Relaxed structures: P63/mmc Re(0001) on P63mc Ru7B3(0001)

7 cells of Re(0001) on 1 of Ru7B3(0001), with [1-540] along [11-20]; the film is strained by +2.4% and +2.4% in the plane and −1.5% along its normal. The learned potential PET-MAD placed the film on the substrate, for up to three pairs of terminations. DFT then relaxed up to 6 Å on each side of the interface, with the rest of the substrate held and the rest of the film rigid, and the same atoms of each slab alone.

The interface (B15Re42Ru35), relaxed in r2SCAN+rVV10:
92
Lattice="7.4536 0 0 -3.7268 6.455 0 0 0 38.4" pbc="T T F"
B 2.046 1.179 7.688
B 5.413 1.178 7.69
B 3.731 4.094 7.69
Ru 0.003 1.609 7.912
Ru -2.332 5.648 7.913
Ru 2.337 5.647 7.914
Ru 3.727 0.47 8.541
Ru 2.274 2.991 8.541
Ru 5.185 2.991 8.538
Ru 0.003 4.304 8.609
B 0.001 2.462 9.779
B -1.594 5.22 9.779
B 1.595 5.223 9.779
Ru 1.399 0.806 10.071
Ru 6.054 0.808 10.07
Ru 3.728 4.838 10.072
Ru 3.724 2.15 10.874
Ru -1.411 3.486 10.97
Ru 1.411 3.488 10.97
Ru -0.001 5.93 10.97
B 2.124 1.225 12.047
B 5.33 1.225 12.046
B 3.726 4.003 12.047
Ru 0 1.571 12.476
Ru -2.366 5.67 12.476
Ru 2.366 5.67 12.476
Ru -0.003 4.303 13.24
Ru 3.734 0.558 13.309
Ru 2.342 2.945 13.31
Ru 5.103 2.952 13.311
B -0.009 2.453 14.403
B -1.597 5.241 14.405
B 1.609 5.218 14.403
Ru 1.344 0.777 14.848
Ru 6.108 0.778 14.846
Ru 3.728 4.904 14.847
Ru 3.728 2.154 15.562
Ru -1.394 3.523 15.646
Ru 1.376 3.485 15.647
Ru 0.024 5.906 15.646
B 2.068 1.201 16.742
B 5.383 1.2 16.741
B 3.726 4.067 16.741
Ru -0.025 1.605 17.378
Ru 2.35 5.638 17.363
Ru -2.325 5.677 17.369
Ru 0.001 4.309 17.844
Ru 3.76 0.589 17.966
Ru 2.355 2.909 17.967
Ru 5.064 2.967 17.967
Re 5.888 0.364 19.729
Re 1.103 1.176 19.732
Re 4.198 4.915 19.732
Re -0.921 3.016 19.984
Re 1.583 4.146 19.989
Re -0.647 5.751 19.988
Re 3.732 2.152 20.112
Re -0.515 1.501 22.03
Re 2.689 5.255 22.034
Re -2.165 6.151 22.032
Re 4.298 0.579 22.066
Re 2.085 2.444 22.065
Re 4.804 3.428 22.067
Re 0 4.301 22.122
Re 5.866 0.314 24.305
Re 1.074 1.22 24.306
Re 3.731 2.149 24.252
Re -1.062 3.054 24.29
Re 1.618 4 24.29
Re 4.255 4.917 24.306
Re -0.54 5.846 24.292
Re 4.262 0.612 26.434
Re -0.529 1.534 26.434
Re 2.133 2.456 26.434
Re 4.795 3.378 26.434
Re 0.003 4.3 26.434
Re 2.665 5.222 26.434
Re -2.127 6.144 26.434
Re 5.859 0.306 28.674
Re 1.067 1.229 28.674
Re 3.729 2.151 28.674
Re -1.063 3.073 28.674
Re 1.599 3.995 28.674
Re 4.261 4.917 28.674
Re -0.53 5.839 28.674
Re 4.26 0.614 30.731
Re -0.531 1.536 30.731
Re 2.131 2.459 30.731
Re 4.793 3.381 30.731
Re 0.001 4.303 30.731
Re 2.663 5.225 30.731
Re -2.128 6.147 30.731

The strained slab of P63/mmc Re(0001) alone (Re42), relaxed in r2SCAN+rVV10:
42
Lattice="7.4536 0 0 -3.7268 6.455 0 0 0 24" pbc="T T F"
Re 5.861 0.317 6.623
Re 1.069 1.24 6.623
Re 3.731 2.162 6.623
Re -1.06 3.084 6.623
Re 1.602 4.006 6.623
Re 4.264 4.928 6.623
Re -0.528 5.85 6.623
Re 4.263 0.623 8.672
Re -0.529 1.545 8.672
Re 2.133 2.467 8.672
Re 4.795 3.389 8.672
Re 0.004 4.311 8.672
Re 2.666 5.233 8.672
Re -2.126 6.155 8.672
Re 5.864 0.316 10.958
Re 1.072 1.238 10.958
Re 3.734 2.16 10.958
Re -1.058 3.082 10.958
Re 1.605 4.004 10.958
Re 4.266 4.926 10.958
Re -0.525 5.849 10.958
Re 4.265 0.615 13.079
Re -0.527 1.537 13.079
Re 2.135 2.459 13.079
Re 4.797 3.382 13.079
Re 0.005 4.304 13.079
Re 2.667 5.226 13.079
Re -2.124 6.148 13.079
Re 5.861 0.31 15.319
Re 1.069 1.232 15.319
Re 3.731 2.154 15.319
Re -1.06 3.076 15.319
Re 1.602 3.999 15.319
Re 4.264 4.921 15.319
Re -0.528 5.843 15.319
Re 4.263 0.618 17.376
Re -0.529 1.54 17.376
Re 2.133 2.462 17.376
Re 4.795 3.384 17.376
Re 0.004 4.306 17.376
Re 2.666 5.229 17.376
Re -2.126 6.151 17.376

The interface (B15Re42Ru35), relaxed in r2SCAN+rVV10:
92
Lattice="7.4536 0 0 -3.7268 6.455 0 0 0 38.4" pbc="T T F"
Ru 3.722 2.145 7.67
Ru -1.298 3.55 7.742
Ru 1.302 3.549 7.742
Ru 0.004 5.793 7.743
B 2.018 1.162 8.322
B 5.436 1.162 8.316
B 3.728 4.12 8.319
Ru 0 1.593 8.996
Ru -2.344 5.653 8.996
Ru 2.346 5.654 8.998
Ru 3.727 0.63 9.882
Ru 2.413 2.906 9.884
Ru 5.037 2.905 9.882
Ru -0.006 4.303 9.9
B 0.001 2.413 10.948
B 1.634 5.247 10.948
B -1.639 5.246 10.953
Ru 1.386 0.799 11.368
Ru 6.066 0.799 11.368
Ru 3.726 4.852 11.369
Ru 3.725 2.151 12.197
Ru -1.373 3.508 12.208
Ru 1.368 3.511 12.209
Ru -0.002 5.885 12.211
B 5.287 1.178 13.344
B 2.106 1.287 13.345
B 3.797 3.987 13.346
Ru -0.037 1.603 13.627
Ru 2.357 5.618 13.627
Ru -2.317 5.685 13.629
Ru 0.005 4.299 14.502
Ru 3.682 0.486 14.602
Ru 5.195 2.937 14.606
Ru 2.314 3.024 14.598
B -0.184 2.444 15.663
B 1.705 5.071 15.656
B -1.513 5.396 15.655
Ru 5.979 0.694 15.785
Ru 1.347 0.932 15.78
Ru 3.863 4.82 15.786
Ru 1.234 3.383 17.002
Ru -1.404 3.715 17.004
Ru 0.194 5.834 17.005
Ru 3.737 2.162 17.233
Ru -0.329 1.439 17.933
Ru 2.658 5.458 17.935
Ru -2.307 6.038 17.93
B 4.941 0.628 18.295
B 1.801 1.869 18.29
B 4.451 3.984 18.285
Re 2.791 0.879 19.9
Re 5.327 1.952 19.922
Re 3.127 3.612 19.912
Re 0.517 2.823 19.972
Re -1.527 4.609 19.97
Re 1.053 5.474 19.974
Re -3.706 6.454 20.05
Re 4.331 0.62 22.072
Re -0.534 1.561 22.1
Re 2.128 2.41 22.069
Re 4.778 3.429 22.072
Re 0.019 4.302 22.148
Re 2.669 5.197 22.099
Re -2.075 6.156 22.098
Re 0.018 0.003 24.342
Re 2.695 0.921 24.348
Re 5.335 1.86 24.344
Re 0.55 2.767 24.342
Re 3.202 3.68 24.347
Re -1.583 4.615 24.341
Re 1.086 5.537 24.341
Re 4.277 0.618 26.478
Re -0.514 1.54 26.478
Re 2.147 2.462 26.478
Re 4.81 3.384 26.478
Re 0.018 4.306 26.478
Re 2.68 5.229 26.478
Re -2.112 6.151 26.478
Re 0.016 0.003 28.718
Re 2.678 0.925 28.718
Re 5.34 1.847 28.718
Re 0.548 2.77 28.718
Re 3.21 3.692 28.718
Re -1.582 4.614 28.718
Re 1.08 5.536 28.718
Re 4.274 0.618 30.776
Re -0.518 1.54 30.776
Re 2.144 2.462 30.776
Re 4.806 3.384 30.776
Re 0.015 4.306 30.776
Re 2.677 5.228 30.776
Re -2.115 6.15 30.776
